Relaxed structures: Pbcm PbO(100) on P-3m1 CaMg2N2(0001)

4 cells of PbO(100) on 9 of CaMg2N2(0001), with [012] along [11-20]; the film is strained by −3.1% and −4.0% in the plane and +2.0% along its normal. The learned potential PET-MAD placed the film on the substrate, for up to three pairs of terminations. DFT then relaxed up to 6 Å on each side of the interface, with the rest of the substrate held and the rest of the film rigid, and the same atoms of each slab alone.

The interface (27 Ca, 54 Mg, 54 N, 64 O and 64 Pb atoms), relaxed in r2SCAN+rVV10:
263
Lattice="10.5694 0 0 -5.2847 9.1534 0 0 0 53.76" pbc="T T F"
Mg 1.762 1.019 6.735
Mg 5.285 1.019 6.735
Mg 8.808 1.019 6.735
Mg 0 4.07 6.735
Mg 3.523 4.07 6.735
Mg 7.047 4.07 6.735
Mg -1.761 7.121 6.735
Mg 1.762 7.121 6.735
Mg 5.285 7.121 6.735
N 0.001 2.035 7.326
N 3.524 2.035 7.326
N 7.047 2.035 7.326
N -1.761 5.086 7.326
N 1.762 5.086 7.326
N 5.285 5.086 7.326
N -3.522 8.137 7.326
N 0.001 8.137 7.326
N 3.524 8.137 7.326
Ca 0.007 0.004 8.928
Ca 3.53 0.004 8.928
Ca 7.053 0.004 8.928
Ca -1.755 3.055 8.928
Ca 1.768 3.055 8.928
Ca 5.291 3.055 8.928
Ca -3.517 6.106 8.928
Ca 0.007 6.106 8.928
Ca 3.53 6.106 8.928
N 1.763 1.017 10.554
N 5.286 1.017 10.554
N 8.809 1.017 10.554
N 0.001 4.068 10.554
N 3.524 4.068 10.554
N 7.047 4.068 10.554
N -1.761 7.119 10.554
N 1.763 7.119 10.554
N 5.286 7.119 10.554
Mg 0.001 2.034 11.099
Mg 3.524 2.034 11.099
Mg 7.047 2.034 11.099
Mg -1.761 5.085 11.099
Mg 1.762 5.085 11.099
Mg 5.285 5.085 11.099
Mg -3.522 8.136 11.099
Mg 0.001 8.136 11.099
Mg 3.524 8.136 11.099
Mg 1.762 1.017 12.788
Mg 5.285 1.017 12.788
Mg 8.808 1.017 12.788
Mg 0 4.068 12.788
Mg 3.523 4.068 12.788
Mg 7.046 4.068 12.788
Mg -1.762 7.119 12.788
Mg 1.762 7.119 12.788
Mg 5.285 7.119 12.788
N 0 2.034 13.346
N 3.523 2.034 13.346
N 7.046 2.034 13.346
N -1.762 5.085 13.346
N 1.762 5.085 13.346
N 5.285 5.085 13.346
N -3.523 8.136 13.346
N 0 8.136 13.346
N 3.523 8.136 13.346
Ca 0 0 14.963
Ca 3.523 0 14.963
Ca 7.046 0 14.963
Ca -1.762 3.051 14.963
Ca 1.762 3.051 14.963
Ca 5.285 3.051 14.963
Ca -3.523 6.102 14.963
Ca 0 6.102 14.963
Ca 3.523 6.102 14.963
N 1.762 1.017 16.579
N 5.285 1.017 16.579
N 8.808 1.017 16.579
N 0 4.068 16.579
N 3.523 4.068 16.579
N 7.046 4.068 16.579
N -1.762 7.119 16.579
N 1.762 7.119 16.579
N 5.285 7.119 16.579
Mg 0 2.034 17.138
Mg 3.523 2.034 17.138
Mg 7.046 2.034 17.138
Mg -1.762 5.085 17.138
Mg 1.762 5.085 17.138
Mg 5.285 5.085 17.138
Mg -3.523 8.136 17.138
Mg 0 8.136 17.138
Mg 3.523 8.136 17.138
Mg 1.762 1.016 18.829
Mg 5.285 1.019 18.829
Mg 8.808 1.017 18.832
Mg -0.001 4.069 18.831
Mg 3.523 4.068 18.832
Mg 7.047 4.068 18.83
Mg -1.762 7.12 18.832
Mg 1.761 7.119 18.831
Mg 5.283 7.12 18.831
N 0.001 2.034 19.384
N 3.523 2.033 19.383
N 7.045 2.034 19.385
N -1.763 5.085 19.384
N 1.761 5.085 19.383
N 5.286 5.086 19.385
N -3.524 8.137 19.384
N 0.001 8.139 19.384
N 3.522 8.136 19.384
Ca -0.001 0.005 20.998
Ca 7.045 0.001 20.994
Ca -1.759 3.047 21
Ca 1.761 3.052 20.993
Ca 5.284 3.056 20.999
Ca -3.524 6.105 20.994
Ca -0.004 6.106 21
Ca 3.521 6.097 20.998
Ca -1.757 9.152 20.995
N 8.812 1.014 22.545
N 3.522 4.071 22.536
N -1.762 7.126 22.538
N 1.771 1.014 22.595
N 5.286 1.026 22.596
N -0.01 4.065 22.573
N 7.043 4.068 22.593
N 1.755 7.113 22.582
N 5.281 7.127 22.59
Mg -0.005 2.033 23.191
Mg 7.058 2.027 23.181
Mg 3.521 2.051 23.175
Mg -1.767 5.098 23.172
Mg 1.763 5.072 23.169
Mg 5.276 5.081 23.191
Mg -3.507 8.13 23.173
Mg -0.01 8.136 23.191
Mg 3.515 8.15 23.166
Pb 4.219 0.006 26.199
Pb 0.88 1.126 26.207
Pb 4.915 3.431 26.227
Pb 1.548 4.584 26.245
Pb 5.509 6.823 26.244
Pb 2.217 8.002 26.241
Pb 8.177 2.304 26.256
Pb -1.741 5.688 26.259
O 5.958 1.53 26.844
O 3.107 1.896 26.756
O 0.454 6.473 26.843
O -3.288 8.399 26.765
O 4.443 8.728 26.829
O -0.633 3.812 26.873
O 7.089 4.171 26.903
O 3.297 6.113 26.854
O 0.691 1.508 28.413
O 8.413 1.867 28.423
O 4.639 3.829 28.41
O 1.791 4.159 28.404
O -1.982 6.128 28.412
O 1.991 8.393 28.434
O -0.855 8.767 28.396
O 5.742 6.477 28.46
Pb 6.198 1.13 29.031
Pb 2.899 2.272 28.979
Pb -0.396 3.387 29.049
Pb 3.538 5.697 29.04
Pb 0.221 6.882 29.031
Pb -3.068 8.025 28.992
Pb 4.206 9.132 29.026
Pb 6.833 4.599 29.07
Pb 4.202 0.006 32.262
Pb 0.908 1.119 32.261
Pb 8.165 2.294 32.262
Pb 4.872 3.408 32.261
Pb 1.559 4.583 32.262
Pb -1.734 5.696 32.261
Pb 5.523 6.871 32.262
Pb 2.229 7.984 32.261
O 5.955 1.532 32.876
O 3.111 1.875 32.877
O -0.651 3.821 32.876
O 7.075 4.163 32.877
O 3.312 6.109 32.876
O 0.469 6.452 32.877
O -3.294 8.397 32.876
O 4.433 8.74 32.877
O 0.671 1.532 34.458
O 8.395 1.876 34.455
O 4.634 3.821 34.458
O 1.789 4.165 34.455
O -1.972 6.109 34.458
O 5.752 6.453 34.455
O 1.992 8.397 34.458
O -0.854 8.741 34.455
Pb 9.487 0.006 35.071
Pb 6.194 1.122 35.07
Pb 2.881 2.294 35.071
Pb -0.412 3.41 35.07
Pb 6.845 4.583 35.071
Pb 3.552 5.698 35.07
Pb 0.239 6.871 35.071
Pb -3.054 7.987 35.07
Pb 4.202 0.006 38.294
Pb 0.908 1.119 38.293
Pb 8.165 2.294 38.294
Pb 4.872 3.408 38.293
Pb 1.559 4.583 38.294
Pb -1.734 5.696 38.293
Pb 5.523 6.871 38.294
Pb 2.229 7.984 38.293
O 5.955 1.532 38.908
O 3.111 1.875 38.909
O -0.651 3.821 38.908
O 7.075 4.163 38.909
O 3.312 6.109 38.908
O 0.469 6.452 38.909
O -3.294 8.397 38.908
O 4.433 8.74 38.909
O 0.671 1.532 40.491
O 8.395 1.876 40.487
O 4.634 3.821 40.491
O 1.789 4.165 40.487
O -1.972 6.109 40.491
O 5.752 6.453 40.487
O 1.992 8.397 40.491
O -0.854 8.741 40.487
Pb 9.487 0.006 41.103
Pb 6.194 1.122 41.102
Pb 2.881 2.294 41.103
Pb -0.412 3.41 41.102
Pb 6.845 4.583 41.103
Pb 3.552 5.698 41.102
Pb 0.239 6.871 41.103
Pb -3.054 7.987 41.102
Pb 0.916 1.125 44.342
Pb 8.175 2.281 44.348
Pb 4.88 3.413 44.342
Pb 1.569 4.569 44.348
Pb -1.726 5.701 44.342
Pb 5.533 6.858 44.348
Pb 2.237 7.99 44.342
Pb -1.073 9.146 44.348
O 3.12 1.877 44.947
O 7.084 4.166 44.947
O 0.478 6.454 44.947
O 4.441 8.742 44.947
O 5.963 1.524 44.95
O -0.643 3.812 44.95
O 3.321 6.1 44.95
O -3.285 8.389 44.95
O 0.685 1.521 46.534
O 8.403 1.881 46.538
O 4.649 3.809 46.534
O 1.797 4.17 46.538
O -1.957 6.098 46.534
O 5.76 6.458 46.538
O 2.006 8.386 46.534
O -0.846 8.746 46.538
Pb 6.202 1.123 47.141
Pb 2.894 2.28 47.138
Pb -0.404 3.412 47.141
Pb 6.857 4.569 47.138
Pb 3.56 5.7 47.141
Pb 0.251 6.857 47.138
Pb -3.046 7.988 47.141
Pb 4.215 9.146 47.138

The strained slab of Pbcm PbO(100) alone (64 O and 64 Pb atoms), relaxed in r2SCAN+rVV10:
128
Lattice="10.5694 0 0 -5.2847 9.1534 0 0 0 34.56" pbc="T T F"
Pb 0.921 1.115 6.819
Pb 8.173 2.285 6.82
Pb 4.885 3.403 6.819
Pb 1.567 4.573 6.82
Pb -1.721 5.691 6.819
Pb 5.53 6.862 6.82
Pb 2.243 7.98 6.819
Pb -1.075 9.15 6.82
O 5.974 1.517 7.438
O 3.12 1.883 7.438
O -0.632 3.806 7.438
O 7.084 4.171 7.438
O 3.331 6.093 7.438
O 0.478 6.46 7.439
O -3.275 8.382 7.439
O 4.442 8.748 7.438
O 0.687 1.52 8.995
O 8.407 1.879 8.996
O 4.651 3.808 8.995
O 1.802 4.167 8.996
O -1.956 6.097 8.995
O 5.766 6.455 8.996
O 2.008 8.385 8.995
O -0.841 8.744 8.996
Pb 6.205 1.116 9.616
Pb 2.889 2.284 9.616
Pb -0.401 3.404 9.616
Pb 6.852 4.572 9.616
Pb 3.563 5.692 9.616
Pb 0.246 6.86 9.617
Pb -3.043 7.981 9.617
Pb 4.21 9.149 9.616
Pb 4.203 0.003 12.861
Pb 0.91 1.117 12.86
Pb 8.167 2.292 12.861
Pb 4.874 3.405 12.86
Pb 1.561 4.58 12.861
Pb -1.732 5.693 12.86
Pb 5.525 6.868 12.861
Pb 2.231 7.982 12.86
O 5.957 1.53 13.475
O 3.113 1.872 13.476
O -0.649 3.818 13.475
O 7.077 4.161 13.476
O 3.314 6.106 13.475
O 0.471 6.449 13.476
O -3.292 8.395 13.475
O 4.434 8.737 13.476
O 0.673 1.529 15.057
O 8.396 1.874 15.054
O 4.636 3.818 15.057
O 1.79 4.162 15.054
O -1.97 6.106 15.057
O 5.754 6.45 15.054
O 1.994 8.394 15.057
O -0.852 8.739 15.054
Pb 9.489 0.003 15.67
Pb 6.196 1.119 15.669
Pb 2.883 2.291 15.67
Pb -0.41 3.407 15.669
Pb 6.846 4.58 15.67
Pb 3.554 5.696 15.669
Pb 0.241 6.868 15.67
Pb -3.052 7.984 15.669
Pb 4.203 0.003 18.893
Pb 0.91 1.117 18.892
Pb 8.167 2.292 18.893
Pb 4.874 3.405 18.892
Pb 1.561 4.58 18.893
Pb -1.732 5.693 18.892
Pb 5.525 6.868 18.893
Pb 2.231 7.982 18.892
O 5.957 1.53 19.507
O 3.113 1.872 19.508
O -0.649 3.818 19.507
O 7.077 4.161 19.508
O 3.314 6.106 19.507
O 0.471 6.449 19.508
O -3.292 8.395 19.507
O 4.434 8.737 19.508
O 0.673 1.529 21.09
O 8.396 1.874 21.086
O 4.636 3.818 21.09
O 1.79 4.162 21.086
O -1.97 6.106 21.09
O 5.754 6.45 21.086
O 1.994 8.394 21.09
O -0.852 8.739 21.086
Pb 9.489 0.003 21.702
Pb 6.196 1.119 21.701
Pb 2.883 2.291 21.702
Pb -0.41 3.407 21.701
Pb 6.846 4.58 21.702
Pb 3.554 5.696 21.701
Pb 0.241 6.868 21.702
Pb -3.052 7.984 21.701
Pb 0.918 1.122 24.941
Pb 8.177 2.278 24.947
Pb 4.882 3.41 24.941
Pb 1.571 4.566 24.947
Pb -1.724 5.698 24.941
Pb 5.535 6.855 24.947
Pb 2.239 7.987 24.941
Pb -1.071 9.143 24.947
O 5.965 1.521 25.549
O 3.122 1.875 25.546
O -0.641 3.809 25.549
O 7.086 4.163 25.546
O 3.323 6.098 25.549
O 0.48 6.451 25.546
O -3.283 8.386 25.549
O 4.443 8.74 25.546
O 0.687 1.518 27.133
O 8.405 1.878 27.137
O 4.651 3.806 27.133
O 1.799 4.167 27.137
O -1.955 6.095 27.133
O 5.762 6.455 27.137
O 2.008 8.383 27.133
O -0.844 8.743 27.137
Pb 6.204 1.12 27.74
Pb 2.896 2.278 27.737
Pb -0.402 3.409 27.74
Pb 6.859 4.566 27.737
Pb 3.562 5.697 27.74
Pb 0.253 6.854 27.737
Pb -3.044 7.986 27.74
Pb 4.217 9.143 27.737
